Relaxed point defects in C2PN3S2 (P-1)

Each is one defect in a periodic cell, named by the atoms that it adds and removes. Nearby atoms may have rearranged, and its site needn't be the most stable one. Unless it was free, the lattice is the bulk crystal's, which may come from another functional.

One interstitial C atom (C17N24P8S16, charge +4), loosely relaxed in r2SCAN+rVV10:
65
Lattice="-7.2864 -7.7428 -0.0285 -5.6859 1.8054 -9.0576 3.2002 -5.9867 -9.033" pbc="T T T"
N -3.16 -3.661 -16.854
P -3.638 -4.419 -15.522
N -2.927 -5.766 -15.361
N -3.89 -3.403 -14.361
P -2.835 -6.915 -14.256
N -9.198 -7.46 -14.156
S -7.9 -10.936 -13.764
C -8.067 -7.32 -13.717
C -6.406 -10.738 -13.404
S -6.608 -7.187 -13.246
N -5.25 -10.487 -13.142
P -4.466 -3.292 -12.908
N -3.402 -6.638 -12.837
N -4.097 -1.828 -12.317
N -3.148 -9.714 -11.925
N -4.493 -4.409 -11.851
P -3.609 -5.712 -11.603
C -3.181 -1.458 -11.587
C -2.267 -9.266 -11.232
N -10.361 -5.222 -11.047
N -2.232 -5.227 -10.892
C -9.174 -5.11 -10.861
S -9.329 -8.665 -10.73
C -1.035 -5.157 -10.729
S -7.656 -4.912 -10.599
S 0.486 -5.028 -10.465
S -1.146 -8.618 -10.371
N -4.367 -6.529 -10.402
C -5.819 0.103 -10.29
C -5.05 -7.518 -10.214
S -5.911 -8.762 -9.887
S -6.704 -1.061 -9.793
S -3.249 -11.027 -8.573
S -4.07 -2.978 -8.439
C -4.09 -12.226 -8.117
C -4.893 -4.175 -7.95
S -9.811 -7.036 -7.585
N -5.565 -5.151 -7.628
S -8.778 -3.227 -7.496
S -0.596 -2.954 -7.546
S -2.355 -7.201 -7.287
C -8.361 -6.954 -7.097
C -0.797 -6.751 -6.899
N 0.358 -6.56 -6.928
C -6.693 -10.063 -6.832
N -7.202 -6.947 -6.684
C -7.681 -2.623 -6.58
N -5.689 -9.614 -6.31
P -5.997 -5.962 -6.311
N -4.65 -7.096 -6.152
C -3.412 -6.561 -6.048
N -6.805 -2.228 -5.844
P -4.983 -8.65 -5.265
N -4.484 -1.418 -5.191
N -6.044 -5.135 -5.01
S -3.165 -5.3 -4.835
C -1.513 -5.168 -4.667
C -3.36 -1.41 -4.748
N -0.467 -4.85 -4.243
S -1.896 -1.468 -4.237
N -5.789 -8.286 -4.024
P -6.964 -5.002 -3.702
N -7.052 -6.288 -2.812
P -6.082 -7.502 -2.665
N -6.683 -8.538 -1.586

One interstitial C atom (C17N24P8S16, charge +3, atomic moments summing to 0.6 μB), loosely relaxed in r2SCAN+rVV10:
65
Lattice="-7.2864 -7.7428 -0.0285 -5.6859 1.8054 -9.0576 3.2002 -5.9867 -9.033" pbc="T T T"
N -3.2 -3.619 -16.815
P -3.698 -4.416 -15.509
N -2.957 -5.755 -15.395
P -2.827 -6.886 -14.285
N -3.943 -3.446 -14.312
N -9.167 -7.434 -14.11
S -7.948 -10.934 -13.752
C -8.02 -7.236 -13.751
C -6.449 -10.757 -13.39
S -6.544 -7.063 -13.334
N -6.214 -3.092 -13.215
N -5.293 -10.529 -13.123
P -4.528 -3.334 -12.869
N -3.352 -6.621 -12.848
N -4.14 -1.87 -12.278
N -3.155 -9.722 -12.035
N -4.503 -4.445 -11.802
P -3.591 -5.727 -11.604
C -3.208 -1.489 -11.578
C -2.251 -9.31 -11.347
N -10.358 -5.226 -10.99
N -2.222 -5.253 -10.86
C -9.17 -5.133 -10.798
S -9.341 -8.684 -10.745
C -1.024 -5.188 -10.708
S -1.103 -8.707 -10.491
S 0.499 -5.06 -10.455
S -7.652 -4.969 -10.517
N -4.327 -6.596 -10.425
C -5.025 -7.572 -10.239
C -5.821 0.14 -10.239
S -5.902 -8.802 -9.901
S -6.69 -1.043 -9.75
S -3.244 -11.013 -8.522
S -4.031 -2.993 -8.419
C -4.108 -12.202 -8.073
C -4.833 -4.221 -7.965
N -5.465 -5.229 -7.67
S -9.819 -7.015 -7.587
S -2.426 -6.838 -7.483
S -8.741 -3.24 -7.485
S -0.551 -2.984 -7.486
C -8.345 -6.98 -7.156
C -0.839 -6.648 -7.049
N 0.323 -6.535 -6.957
C -6.65 -10.084 -6.764
N -7.169 -7.017 -6.805
C -7.644 -2.633 -6.573
P -5.974 -6.035 -6.366
N -5.666 -9.62 -6.229
N -4.664 -7.138 -6.093
C -3.397 -6.565 -6.009
N -6.773 -2.234 -5.834
P -4.958 -8.611 -5.206
N -4.463 -1.367 -5.235
N -6.139 -5.153 -5.114
S -3.23 -5.189 -4.858
C -3.343 -1.36 -4.786
C -1.613 -5.149 -4.517
S -1.88 -1.409 -4.27
N -5.775 -8.338 -3.946
P -6.98 -5.04 -3.766
N -7.037 -6.278 -2.817
P -6.072 -7.493 -2.64
N -6.716 -8.475 -1.522

N in place of one S atom (C16N25P8S15, charge -1), loosely relaxed in r2SCAN+rVV10:
64
Lattice="-7.2864 -7.7428 -0.0285 -5.6859 1.8054 -9.0576 3.2002 -5.9867 -9.033" pbc="T T T"
S -5.767 -8.934 -16.419
N -5.091 -5.006 -16.111
C -4.509 -8.424 -15.663
P -3.635 -4.358 -15.613
N -2.678 -5.595 -15.321
P -2.759 -6.809 -14.348
N -3.909 -3.462 -14.329
C -8.127 -7.104 -13.838
S -8.034 -10.85 -13.715
S -6.659 -6.955 -13.354
C -6.552 -10.725 -13.282
N -5.405 -10.557 -12.946
N -3.367 -6.693 -12.908
P -4.57 -3.348 -12.939
N -3.142 -9.806 -12.161
N -3.895 -2.025 -12.196
N -4.616 -4.523 -11.9
P -3.648 -5.741 -11.712
C -2.244 -9.401 -11.466
C -2.991 -1.602 -11.522
N -2.259 -5.215 -11.013
C -1.081 -5.218 -10.752
C -9.192 -5.092 -10.75
S -9.145 -8.717 -10.686
S -1.124 -8.783 -10.594
N -4.317 -6.626 -10.502
S 0.418 -5.143 -10.368
S -7.679 -4.951 -10.418
C -4.888 -7.638 -10.17
C -5.775 0.155 -10.171
S -6.661 -1.026 -9.697
S -5.605 -8.91 -9.649
S -3.927 -3.104 -8.402
N -3.084 -11.282 -8.054
C -3.879 -12.14 -7.91
C -4.808 -4.29 -7.931
N 2.52 -5.343 -7.816
S -10.23 -6.76 -7.655
S -2.1 -6.878 -7.641
N -5.507 -5.231 -7.641
C -8.71 -6.704 -7.373
S -0.566 -3.225 -7.439
C -0.576 -6.798 -7.317
N -7.517 -6.714 -7.181
C -6.716 -10.327 -6.627
P -6.146 -6.174 -6.457
N -5.149 -7.37 -6.29
N -5.816 -9.886 -5.958
N -6.707 -2.116 -6.031
P -5.121 -8.564 -5.28
N -3.573 -9.076 -5.154
N -6.453 -5.27 -5.231
N -4.426 -1.441 -5.183
C -3.288 -1.25 -4.841
S -3.098 -4.897 -4.665
S -1.8 -1.087 -4.412
C -1.592 -4.77 -4.295
N -0.437 -4.604 -4.005
N -5.745 -8.416 -3.86
P -7.07 -5.123 -3.807
N -7.071 -6.331 -2.807
P -6.061 -7.513 -2.633
N -4.683 -6.957 -1.934
N -6.662 -8.472 -1.454

N in place of one C atom (C15N25P8S16, charge +1), loosely relaxed in r2SCAN+rVV10:
64
Lattice="-7.2864 -7.7428 -0.0285 -5.6859 1.8054 -9.0576 3.2002 -5.9867 -9.033" pbc="T T T"
N -3.085 -3.523 -16.731
P -3.723 -4.435 -15.529
N -2.746 -5.645 -15.332
P -2.674 -6.812 -14.309
N -4.014 -3.522 -14.302
N -9.273 -7.272 -14.131
S -8.093 -10.822 -13.783
C -8.123 -7.12 -13.813
C -6.603 -10.699 -13.356
S -6.624 -7.015 -13.412
N -5.462 -10.549 -12.995
N -6.16 -2.839 -12.96
P -4.6 -3.291 -12.889
N -3.192 -6.61 -12.835
N -3.907 -1.95 -12.259
N -3.214 -9.854 -12.103
N -4.495 -4.437 -11.803
P -3.682 -5.743 -11.673
C -3.014 -1.54 -11.555
C -2.277 -9.439 -11.469
S 0.491 -5.219 -10.902
N -1.02 -5.248 -10.83
C -9.293 -5.061 -10.773
S -9.185 -8.672 -10.698
N -2.185 -5.222 -10.713
S -1.107 -8.826 -10.648
N -4.283 -6.61 -10.456
S -7.777 -4.988 -10.454
C -4.954 -7.581 -10.16
C -5.778 0.113 -10.182
S -6.614 -1.116 -9.753
S -5.796 -8.776 -9.679
S -3.896 -3.125 -8.376
S -3.145 -10.869 -8.314
C -4.002 -12.097 -7.929
C -4.786 -4.306 -7.905
S -10.21 -6.83 -7.688
S -2.137 -6.894 -7.618
N -5.496 -5.236 -7.606
S -0.528 -3.229 -7.471
C -0.61 -6.799 -7.353
C -8.69 -6.743 -7.388
S -8.656 -3.179 -7.394
N 0.584 -6.777 -7.179
N -7.5 -6.734 -7.183
C -6.696 -10.329 -6.627
C -7.524 -2.572 -6.532
P -6.138 -6.196 -6.442
N -5.132 -7.389 -6.28
N -5.811 -9.899 -5.932
N -6.617 -2.165 -5.84
P -5.134 -8.559 -5.241
N -6.461 -5.319 -5.194
N -4.328 -1.349 -5.184
C -3.18 -1.196 -4.863
S -3.108 -4.894 -4.677
S -1.683 -1.078 -4.457
C -1.621 -4.788 -4.253
N -5.798 -8.392 -3.843
P -7.135 -5.155 -3.805
N -7.229 -6.365 -2.793
P -6.142 -7.499 -2.618
N -4.795 -6.853 -1.939
N -6.721 -8.453 -1.418

S in place of one N atom (C16N23P8S17, charge +1), loosely relaxed in r2SCAN+rVV10:
64
Lattice="-7.2864 -7.7428 -0.0285 -5.6859 1.8054 -9.0576 3.2002 -5.9867 -9.033" pbc="T T T"
N -2.913 -3.466 -16.608
N -4.923 -4.981 -16.21
P -3.585 -4.415 -15.452
N -2.592 -5.61 -15.257
P -2.681 -6.811 -14.252
N -3.959 -3.522 -14.236
N -9.32 -7.628 -13.989
S -8.041 -10.895 -13.704
C -8.168 -7.326 -13.729
S -6.692 -7.037 -13.405
C -6.552 -10.738 -13.311
N -5.401 -10.536 -13.003
N -3.359 -6.639 -12.86
P -4.637 -3.355 -12.844
N -3.155 -9.749 -12.206
N -3.95 -2.023 -12.142
N -4.666 -4.534 -11.812
C -2.203 -9.361 -11.565
P -3.652 -5.722 -11.637
C -3.05 -1.63 -11.441
N -10.363 -5.171 -10.996
N -2.276 -5.153 -10.944
S -1.025 -8.777 -10.752
C -9.174 -5.131 -10.791
C -1.082 -5.119 -10.765
S -9.21 -8.761 -10.59
S -7.658 -5.016 -10.494
S 0.443 -4.999 -10.495
N -4.276 -6.653 -10.428
C -4.97 -7.633 -10.256
C -5.778 0.146 -10.205
S -5.846 -8.87 -9.947
S -6.632 -1.066 -9.768
S -3.979 -3.054 -8.354
S -3.163 -10.737 -8.348
C -4.961 -4.172 -7.963
C -3.925 -12.002 -7.875
S -1.87 -6.818 -7.945
N -5.777 -5.049 -7.736
S -10.304 -6.88 -7.638
C -0.393 -6.764 -7.488
S -0.631 -3.205 -7.467
C -8.794 -6.778 -7.357
S -8.743 -3.093 -7.408
N -7.595 -6.769 -7.153
S -4.757 -7.436 -6.663
C -6.819 -10.393 -6.569
P -6.289 -6.044 -6.554
C -7.565 -2.501 -6.583
N -6.618 -2.113 -5.944
N -5.923 -10.042 -5.829
N -6.423 -5.362 -5.187
P -5.12 -8.817 -5.148
N -4.365 -1.43 -5.055
S -3.118 -4.892 -4.734
C -3.216 -1.232 -4.747
S -1.721 -1.069 -4.358
C -1.63 -4.775 -4.305
N -0.486 -4.615 -3.966
N -5.846 -8.297 -3.91
P -7.079 -5.092 -3.78
N -7.069 -6.253 -2.733
P -6.086 -7.462 -2.595
N -6.688 -8.443 -1.441

S in place of one C atom (C15N24P8S17, charge +2), loosely relaxed in r2SCAN+rVV10:
64
Lattice="-7.2864 -7.7428 -0.0285 -5.6859 1.8054 -9.0576 3.2002 -5.9867 -9.033" pbc="T T T"
N -2.949 -3.458 -16.609
P -3.661 -4.359 -15.459
N -2.77 -5.631 -15.283
P -2.774 -6.864 -14.32
N -3.978 -3.48 -14.215
C -8.129 -7.077 -13.858
S -8.059 -10.999 -13.544
S -6.639 -6.892 -13.468
C -6.565 -10.705 -13.271
N -5.41 -10.414 -13.043
N -3.442 -6.706 -12.906
N -6.19 -2.881 -12.921
P -4.625 -3.333 -12.805
N -3.126 -9.887 -12.134
N -3.959 -2.006 -12.099
N -4.552 -4.533 -11.783
P -3.539 -5.737 -11.681
N -2.035 -5.114 -11.356
C -3.031 -1.613 -11.429
C -9.346 -5.072 -10.78
S -9.174 -8.766 -10.592
S -0.926 -5.771 -10.499
S -7.83 -5.076 -10.478
S 0.787 -4.96 -10.499
N -3.995 -6.626 -10.374
C -4.787 -7.502 -10.086
C -5.816 0.183 -10.133
S -5.765 -8.613 -9.642
S -6.554 -1.079 -9.629
S -4.036 -3.158 -8.451
S -3.176 -10.746 -8.353
C -4.869 -4.385 -8.008
C -3.949 -11.997 -7.877
S -2.091 -6.605 -7.726
N -5.529 -5.363 -7.731
S -10.281 -6.853 -7.622
S -8.756 -3.218 -7.485
S -0.602 -3.063 -7.525
C -8.757 -6.801 -7.355
C -0.568 -6.587 -7.373
N -7.56 -6.821 -7.174
N 0.609 -6.618 -7.146
C -6.744 -10.274 -6.651
C -7.613 -2.587 -6.649
P -6.204 -6.211 -6.503
N -5.201 -7.362 -6.154
N -6.688 -2.162 -5.999
N -5.828 -9.921 -5.944
N -6.487 -5.203 -5.334
P -5.143 -8.619 -5.219
N -3.59 -9.105 -5.115
N -4.44 -1.419 -5.135
S -3.094 -5.001 -4.758
C -3.289 -1.274 -4.806
S -1.796 -1.181 -4.389
C -1.628 -4.854 -4.267
P -7.119 -5.086 -3.911
N -5.77 -8.508 -3.785
N -7.204 -6.4 -3.046
P -6.149 -7.511 -2.641
C -5.345 -3.492 -2.543
N -4.856 -6.803 -1.932
S -4.107 -2.919 -1.786
N -6.843 -8.345 -1.422

S in place of one P atom (C16N24P7S17, charge +1), loosely relaxed in r2SCAN+rVV10:
64
Lattice="-7.2864 -7.7428 -0.0285 -5.6859 1.8054 -9.0576 3.2002 -5.9867 -9.033" pbc="T T T"
N -3.069 -3.5 -16.721
P -3.711 -4.417 -15.521
N -2.724 -5.62 -15.321
P -2.714 -6.804 -14.294
N -4.011 -3.491 -14.302
C -8.248 -7.062 -13.816
S -8.02 -10.867 -13.738
S -6.811 -6.797 -13.356
C -6.528 -10.768 -13.327
N -5.377 -10.618 -12.998
N -3.376 -6.638 -12.891
P -4.659 -3.33 -12.892
N -3.114 -9.799 -12.215
N -3.949 -2.016 -12.185
N -4.679 -4.531 -11.883
P -3.666 -5.713 -11.673
C -2.212 -9.366 -11.538
C -3.026 -1.623 -11.514
N -10.25 -5.212 -11.117
N -2.291 -5.131 -10.998
C -9.084 -5.148 -10.805
S -9.162 -8.761 -10.69
S -1.094 -8.721 -10.679
C -1.118 -5.087 -10.723
N -12.24 -6.68 -10.508
N -4.297 -6.625 -10.465
S -7.597 -4.996 -10.412
S 0.382 -4.957 -10.341
C -4.954 -7.606 -10.202
C -5.695 0.143 -10.2
S -5.789 -8.84 -9.779
S -6.606 -1.019 -9.752
S -3.117 -10.877 -8.385
S -4.039 -3.174 -8.403
C -3.984 -12.087 -7.953
C -4.83 -4.417 -7.948
S -2.117 -6.849 -7.696
N -5.463 -5.417 -7.675
S -10.184 -6.878 -7.632
C -0.601 -6.771 -7.372
S -8.684 -3.2 -7.407
S -0.706 -2.958 -7.376
C -8.671 -6.852 -7.338
N -7.474 -6.914 -7.135
N 0.583 -6.77 -7.147
C -6.822 -10.193 -6.559
C -7.521 -2.575 -6.586
P -6.142 -6.263 -6.469
N -5.093 -7.483 -6.268
N -5.833 -9.937 -5.882
N -6.591 -2.156 -5.943
S -5.149 -8.611 -5.266
N -3.664 -9.222 -5.168
N -6.405 -5.38 -5.229
N -4.361 -1.326 -5.109
S -3.161 -4.839 -4.705
C -3.235 -1.147 -4.723
C -1.664 -4.735 -4.3
S -1.764 -0.995 -4.242
N -0.513 -4.584 -3.979
N -5.775 -8.436 -3.919
P -7.035 -5.135 -3.816
N -6.994 -6.328 -2.791
P -5.998 -7.51 -2.617

C in place of one N atom (C17N23P8S16, charge -1), loosely relaxed in r2SCAN+rVV10:
64
Lattice="-7.2864 -7.7428 -0.0285 -5.6859 1.8054 -9.0576 3.2002 -5.9867 -9.033" pbc="T T T"
N -3.084 -3.463 -16.669
P -3.716 -4.412 -15.498
N -2.723 -5.606 -15.3
P -2.708 -6.802 -14.291
N -4.032 -3.509 -14.269
C -8.1 -7.123 -13.863
S -8.04 -10.86 -13.737
S -6.605 -7.011 -13.443
C -6.54 -10.73 -13.335
N -5.394 -10.565 -13.017
N -6.204 -2.825 -12.988
N -3.324 -6.62 -12.87
P -4.653 -3.327 -12.852
N -3.144 -9.769 -12.216
N -3.957 -1.993 -12.198
N -4.613 -4.51 -11.826
P -3.624 -5.712 -11.643
C -2.23 -9.364 -11.538
C -3.054 -1.563 -11.525
N -2.249 -5.17 -10.928
C -9.19 -5.114 -10.778
S -1.067 -8.777 -10.693
S -9.19 -8.684 -10.717
C -1.055 -5.184 -10.74
N -4.276 -6.645 -10.457
S 0.468 -5.146 -10.464
S -7.663 -5.029 -10.464
C -4.96 -7.606 -10.194
C -5.852 0.028 -10.088
S -5.823 -8.82 -9.767
S -6.747 -1.204 -9.623
S -3.127 -10.869 -8.398
S -3.929 -3.084 -8.37
C -3.995 -12.066 -7.932
C -4.793 -4.296 -7.947
S -10.197 -6.86 -7.733
N -5.485 -5.254 -7.689
S -2.119 -6.879 -7.647
C -8.684 -6.762 -7.404
S -8.693 -3.227 -7.391
S -0.577 -3.199 -7.425
C -0.597 -6.783 -7.35
N -7.495 -6.746 -7.195
N 0.589 -6.763 -7.144
C -6.721 -10.309 -6.606
C -7.546 -2.568 -6.58
P -6.117 -6.186 -6.495
N -5.119 -7.386 -6.328
N -5.813 -9.882 -5.943
N -6.633 -2.132 -5.923
P -5.114 -8.54 -5.259
N -6.423 -5.283 -5.265
N -3.558 -9.076 -5.146
N -4.364 -1.352 -5.143
C -3.22 -1.193 -4.793
S -3.159 -4.907 -4.669
C -1.667 -4.786 -4.253
S -1.739 -1.077 -4.344
N -5.737 -8.35 -3.868
P -7.042 -5.129 -3.839
N -7.057 -6.296 -2.817
P -6.115 -7.551 -2.55
N -4.683 -6.915 -1.947
C -6.755 -8.527 -1.375

C in place of one S atom (C17N24P8S15, charge -2), loosely relaxed in r2SCAN+rVV10:
64
Lattice="-7.2864 -7.7428 -0.0285 -5.6859 1.8054 -9.0576 3.2002 -5.9867 -9.033" pbc="T T T"
N -3.028 -3.414 -16.541
N -2.791 -5.628 -15.262
P -3.661 -4.338 -15.349
C -6.132 -11.315 -14.283
N -9.314 -7.442 -14.18
P -2.738 -6.778 -14.2
N -3.875 -3.454 -14.086
C -8.166 -7.357 -13.826
N -5.421 -10.657 -13.417
S -6.672 -7.342 -13.393
N -3.346 -6.548 -12.784
P -4.63 -3.284 -12.732
N -3.411 -9.796 -12.117
N -3.99 -1.974 -11.984
N -4.709 -4.492 -11.731
C -2.468 -9.366 -11.515
P -3.685 -5.674 -11.547
C -3.073 -1.532 -11.328
C -9.258 -5.073 -10.844
N -2.323 -5.099 -10.815
C -1.122 -4.947 -10.842
S 0.411 -4.705 -10.832
S -1.278 -8.736 -10.709
S -7.732 -4.971 -10.568
S -9.279 -8.607 -10.461
N -4.285 -6.625 -10.364
C -5.9 0.261 -10.17
C -5.032 -7.539 -10.083
S -6.855 -0.854 -9.656
S -5.974 -8.666 -9.615
S -3.072 -10.856 -8.365
S -4.115 -2.95 -8.295
C -4.839 -4.272 -7.886
C -3.926 -12.037 -7.839
C -8.384 -7.073 -7.711
N -5.386 -5.307 -7.617
S -2.089 -6.961 -7.536
S -8.507 -3.179 -7.522
S -0.659 -3.228 -7.451
S -10.079 -6.738 -7.425
C -0.586 -6.716 -7.21
N 0.578 -6.536 -6.976
N -7.618 -6.508 -6.82
C -6.802 -10.367 -6.615
C -7.476 -2.556 -6.552
P -6.12 -6.229 -6.408
N -5.111 -7.487 -6.348
C -10.225 -5.809 -6.002
N -5.896 -9.963 -5.932
N -6.646 -2.133 -5.778
P -5.149 -8.623 -5.288
N -6.058 -5.354 -5.088
N -4.394 -1.301 -5.032
C -3.227 -1.202 -4.751
S -3.105 -4.877 -4.682
S -1.722 -1.164 -4.385
C -1.616 -4.735 -4.266
P -7.16 -5.141 -3.962
N -5.774 -8.44 -3.869
N -0.474 -4.554 -3.919
N -7.176 -6.337 -2.881
P -6.138 -7.481 -2.694
N -4.761 -6.907 -1.976
N -6.728 -8.426 -1.473

C in place of one S atom (C17N24P8S15, charge -1, atomic moments summing to 0.6 μB), loosely relaxed in r2SCAN+rVV10:
64
Lattice="-7.2864 -7.7428 -0.0285 -5.6859 1.8054 -9.0576 3.2002 -5.9867 -9.033" pbc="T T T"
N -3.008 -3.434 -16.564
P -3.661 -4.36 -15.383
N -2.748 -5.623 -15.26
C -7.029 -11.816 -14.864
N -9.314 -7.415 -14.154
P -2.737 -6.781 -14.205
C -6.185 -11.244 -14.128
N -3.915 -3.472 -14.129
C -8.162 -7.321 -13.812
S -6.668 -7.293 -13.388
N -5.423 -10.585 -13.343
N -3.362 -6.572 -12.797
P -4.64 -3.3 -12.763
N -3.333 -9.771 -12.148
N -3.979 -1.978 -12.038
N -4.699 -4.49 -11.743
P -3.705 -5.695 -11.563
C -2.402 -9.354 -11.515
C -3.092 -1.519 -11.363
N -2.355 -5.165 -10.785
C -9.25 -5.073 -10.827
C -1.151 -5.029 -10.785
S -1.237 -8.73 -10.68
S 0.383 -4.809 -10.731
S -7.719 -4.996 -10.565
S -9.283 -8.585 -10.52
N -4.371 -6.645 -10.406
C -5.88 0.258 -10.176
C -5.041 -7.618 -10.15
S -5.889 -8.845 -9.736
S -6.802 -0.896 -9.699
S -3.084 -10.83 -8.332
S -4.088 -2.93 -8.309
C -4.805 -4.244 -7.886
C -3.931 -12.031 -7.841
C -8.52 -6.871 -7.68
N -5.345 -5.285 -7.617
S -8.54 -3.151 -7.553
S -2.081 -6.96 -7.541
S -0.646 -3.207 -7.447
S -10.16 -6.629 -7.313
C -0.57 -6.746 -7.238
N -7.466 -6.636 -7.07
N 0.605 -6.601 -7.03
C -6.795 -10.342 -6.605
C -7.498 -2.536 -6.583
P -6.057 -6.214 -6.437
N -5.094 -7.471 -6.322
N -5.898 -9.935 -5.911
N -6.665 -2.118 -5.817
P -5.146 -8.611 -5.257
N -6.19 -5.33 -5.153
N -4.404 -1.347 -5.034
S -3.119 -4.892 -4.674
C -3.242 -1.247 -4.732
S -1.738 -1.202 -4.356
C -1.63 -4.748 -4.261
N -5.781 -8.403 -3.85
P -7.153 -5.114 -3.915
N -0.486 -4.565 -3.922
N -7.168 -6.303 -2.853
P -6.136 -7.454 -2.664
N -4.756 -6.885 -1.948
N -6.735 -8.391 -1.449

C in place of one P atom (C17N24P7S16, charge -1), loosely relaxed in r2SCAN+rVV10:
64
Lattice="-7.2864 -7.7428 -0.0285 -5.6859 1.8054 -9.0576 3.2002 -5.9867 -9.033" pbc="T T T"
N -3.082 -3.52 -16.696
N -5.087 -4.994 -16.203
P -3.71 -4.441 -15.494
N -2.711 -5.629 -15.302
P -2.693 -6.823 -14.289
N -4.026 -3.517 -14.285
N -9.309 -7.239 -14.024
C -8.139 -7.152 -13.779
S -8.069 -10.856 -13.707
S -6.61 -7.115 -13.464
C -6.569 -10.784 -13.284
N -6.178 -2.825 -12.978
N -5.426 -10.672 -12.933
N -3.312 -6.672 -12.866
P -4.639 -3.362 -12.861
N -3.925 -2.049 -12.187
N -3.179 -9.935 -12.082
N -4.621 -4.551 -11.845
P -3.64 -5.755 -11.655
C -2.246 -9.5 -11.462
C -3.04 -1.603 -11.501
C -9.404 -5.081 -11.039
N -2.28 -5.228 -10.901
S -1.076 -8.848 -10.657
S -9.215 -8.695 -10.665
C -1.085 -5.212 -10.719
S -7.906 -5.107 -10.588
N -4.305 -6.683 -10.476
S 0.439 -5.123 -10.451
C -4.987 -7.635 -10.185
C -5.586 0.441 -10.248
S -6.492 -0.765 -9.823
S -5.846 -8.836 -9.712
S -3.123 -10.907 -8.369
S -3.95 -3.1 -8.396
C -3.992 -12.113 -7.936
C -4.772 -4.327 -7.924
S -10.17 -6.824 -7.681
S -2.12 -6.927 -7.589
N -5.416 -5.304 -7.626
S -8.578 -3.175 -7.569
C -8.648 -6.745 -7.388
S -0.512 -3.205 -7.393
C -0.594 -6.824 -7.325
N -7.457 -6.737 -7.195
C -7.491 -2.557 -6.652
C -6.705 -10.299 -6.518
P -6.107 -6.185 -6.42
N -5.128 -7.378 -6.174
N -6.615 -2.147 -5.934
N -5.84 -9.863 -5.808
N -6.464 -5.209 -5.266
N -4.355 -1.381 -5.156
P -5.193 -8.511 -5.079
C -3.214 -1.172 -4.814
S -3.119 -4.812 -4.733
S -1.738 -0.987 -4.382
C -1.637 -4.746 -4.28
P -7.078 -5.261 -3.815
N -5.89 -8.415 -3.714
N -7.152 -6.535 -2.935
C -6.1 -7.455 -2.713
N -4.84 -6.724 -2.374
N -6.454 -8.18 -1.45

P in place of one S atom (C16N24P9S15, charge -1), loosely relaxed in r2SCAN+rVV10:
64
Lattice="-7.2864 -7.7428 -0.0285 -5.6859 1.8054 -9.0576 3.2002 -5.9867 -9.033" pbc="T T T"
N -3.002 -3.495 -16.665
N -4.952 -5.18 -16.252
P -3.732 -4.486 -15.538
N -2.595 -5.562 -15.248
P -2.674 -6.783 -14.285
N -4.052 -3.538 -14.311
C -8.112 -7.106 -13.894
S -8.046 -10.869 -13.735
S -6.617 -6.992 -13.497
C -6.558 -10.733 -13.311
N -5.413 -10.569 -12.973
N -3.333 -6.659 -12.871
P -4.678 -3.377 -12.911
N -3.151 -9.776 -12.19
N -3.967 -2.052 -12.207
N -4.674 -4.549 -11.866
P -3.655 -5.724 -11.668
C -2.267 -9.348 -11.484
C -3.062 -1.625 -11.54
N -10.365 -5.159 -10.955
N -2.282 -5.135 -10.986
C -9.174 -5.139 -10.768
C -1.098 -5.147 -10.752
S -9.209 -8.736 -10.715
S -1.206 -8.693 -10.566
N -4.302 -6.644 -10.475
S 0.423 -5.06 -10.457
S -7.649 -5.046 -10.495
C -4.976 -7.598 -10.175
C -5.783 0.147 -10.195
S -6.634 -1.076 -9.782
S -5.838 -8.8 -9.707
S -3.909 -3.125 -8.365
S -3.162 -10.789 -8.314
C -3.977 -12.051 -7.899
C -4.784 -4.327 -7.924
P -2.055 -6.781 -7.703
N -5.485 -5.273 -7.655
S -10.266 -6.818 -7.645
S -8.674 -3.104 -7.469
C -0.513 -6.834 -7.405
C -8.74 -6.713 -7.383
S -0.537 -3.361 -7.373
N -7.548 -6.682 -7.204
C -6.719 -10.402 -6.567
C -7.512 -2.496 -6.636
P -6.158 -6.192 -6.475
N -5.228 -7.43 -6.276
N -6.58 -2.105 -5.977
N -5.824 -9.947 -5.894
P -5.14 -8.604 -5.249
N -6.45 -5.279 -5.248
N -3.583 -9.084 -5.128
N -4.334 -1.368 -5.082
C -3.184 -1.206 -4.773
S -3.19 -4.891 -4.663
S -1.681 -1.084 -4.386
C -1.691 -4.785 -4.266
N -0.543 -4.633 -3.937
N -5.752 -8.426 -3.824
P -7.062 -5.105 -3.825
N -7.037 -6.301 -2.812
P -6.061 -7.509 -2.606
N -6.711 -8.426 -1.414
